Relaxed crystal structures

LiReO4 (F-43m), relaxed in r2SCAN:
{"group": "F-43m", "cell": {"a": 15.546}, "sites": [["Re", "16e", 0.1138, 0.1138, 0.1138], ["Li", "16e", 0.8845, 0.8845, 0.8845], ["Li", "4c", 0.25, 0.25, 0.25], ["Re", "4d", 0.75, 0.75, 0.75], ["O", "48h", 0.1345, 0.1345, 0.0067], ["O", "16e", 0.1778, 0.1778, 0.1778], ["O", "16e", 0.814, 0.814, 0.814]]}

LiReO4 (I-43m), relaxed in r2SCAN:
{"group": "I-43m", "cell": {"a": 11.344}, "sites": [["Re", "8c", 0.1549, 0.1549, 0.1549], ["Li", "8c", 0.8399, 0.8399, 0.8399], ["O", "24g", 0.1835, 0.1835, 0.0083], ["O", "8c", 0.2427, 0.2427, 0.2427]]}

LiReO4 (P63mc), relaxed in r2SCANh:
{"group": "P6_3mc", "cell": {"a": 5.955, "c": 9.721}, "sites": [["Re", "2b", "1/3", "2/3", 0], ["Li", "2b", "1/3", "2/3", 0.375], ["O", "2b", "1/3", "2/3", 0.1767], ["O", "6c", 0.4903, 0.5097, 0.9412]]}

ZnMoO4 (P63mc), relaxed in r2SCAN:
{"group": "P6_3mc", "cell": {"a": 6.004, "c": 9.795}, "sites": [["Mo", "2b", "1/3", "2/3", 0], ["Zn", "2b", "1/3", "2/3", 0.3752], ["O", "2b", "1/3", "2/3", 0.1796], ["O", "6c", 0.4929, 0.5071, 0.9402]]}

LiOsO4 (I-4m2), relaxed in r2SCAN:
{"group": "I-4m2", "cell": {"a": 6.118, "c": 8.022}, "sites": [["Os", "2a", 0, 0, 0], ["Li", "2c", 0, 0.5, 0.25], ["O", "8i", 0, 0.244, 0.1102]]}

AgReO4 (F-43m), relaxed in r2SCAN:
{"group": "F-43m", "cell": {"a": 9.252}, "sites": [["Ag", "4a", 0, 0, 0], ["Re", "4c", 0.25, 0.25, 0.25], ["O", "16e", 0.1421, 0.1421, 0.1421]]}

LiTcO4 (F-43m), relaxed in r2SCAN:
{"group": "F-43m", "cell": {"a": 8.412}, "sites": [["Li", "4a", 0, 0, 0], ["Tc", "4c", 0.25, 0.25, 0.25], ["O", "16e", 0.1327, 0.1327, 0.1327]]}

LiReO4 (P42/mnm), relaxed in r2SCAN:
{"group": "P4_2/mnm", "cell": {"a": 10.195, "c": 5.984}, "sites": [["Re", "4f", 0.1758, 0.1758, 0], ["Li", "4g", 0.1792, 0.8208, 0], ["O", "8i", 0.2043, 0.0091, 0], ["O", "8j", 0.2447, 0.2447, 0.2356]]}

LiReO4 (C2221), relaxed in r2SCAN:
{"group": "C222_1", "cell": {"a": 8.426, "b": 8.42, "c": 8.411}, "sites": [["Re", "4a", 0.261, 0, 0], ["Li", "4b", 0, 0.2387, 0.25], ["O", "8c", 0.143, 0.1078, 0.128], ["O", "8c", 0.3793, 0.1278, 0.8921]]}

LiTcO4 (P21/c), relaxed in r2SCAN:
{"group": "P2_1/c", "cell": {"a": 5.24, "b": 8.516, "c": 8.27, "beta": 115.03}, "sites": [["Li", "4e", 0.0888, 0.0381, 0.3422], ["Tc", "4e", 0.3437, 0.7003, 0.5736], ["O", "4e", 0.1219, 0.6402, 0.0217], ["O", "4e", 0.2366, 0.5793, 0.3912], ["O", "4e", 0.3203, 0.2345, 0.3672], ["O", "4e", 0.3261, 0.6007, 0.7484]]}

LiReO4 (P1), relaxed in r2SCAN:
{"group": "P1", "cell": {"a": 5.235, "b": 5.385, "c": 7.901, "alpha": 81.66, "beta": 73.44, "gamma": 70.39}, "sites": [["Li", "1a", 0, 0, 0], ["Li", "1a", 0.2187, 0.2748, 0.478], ["Re", "1a", 0.3991, 0.3766, 0.8705], ["Re", "1a", 0.6113, 0.6541, 0.3414], ["O", "1a", 0.1875, 0.2394, 0.0405], ["O", "1a", 0.3213, 0.7077, 0.8999], ["O", "1a", 0.3397, 0.8975, 0.4615], ["O", "1a", 0.3362, 0.3439, 0.6732], ["O", "1a", 0.4798, 0.4304, 0.2857], ["O", "1a", 0.7478, 0.2173, 0.8636], ["O", "1a", 0.774, 0.8007, 0.1526], ["O", "1a", 0.8508, 0.4959, 0.4647]]}
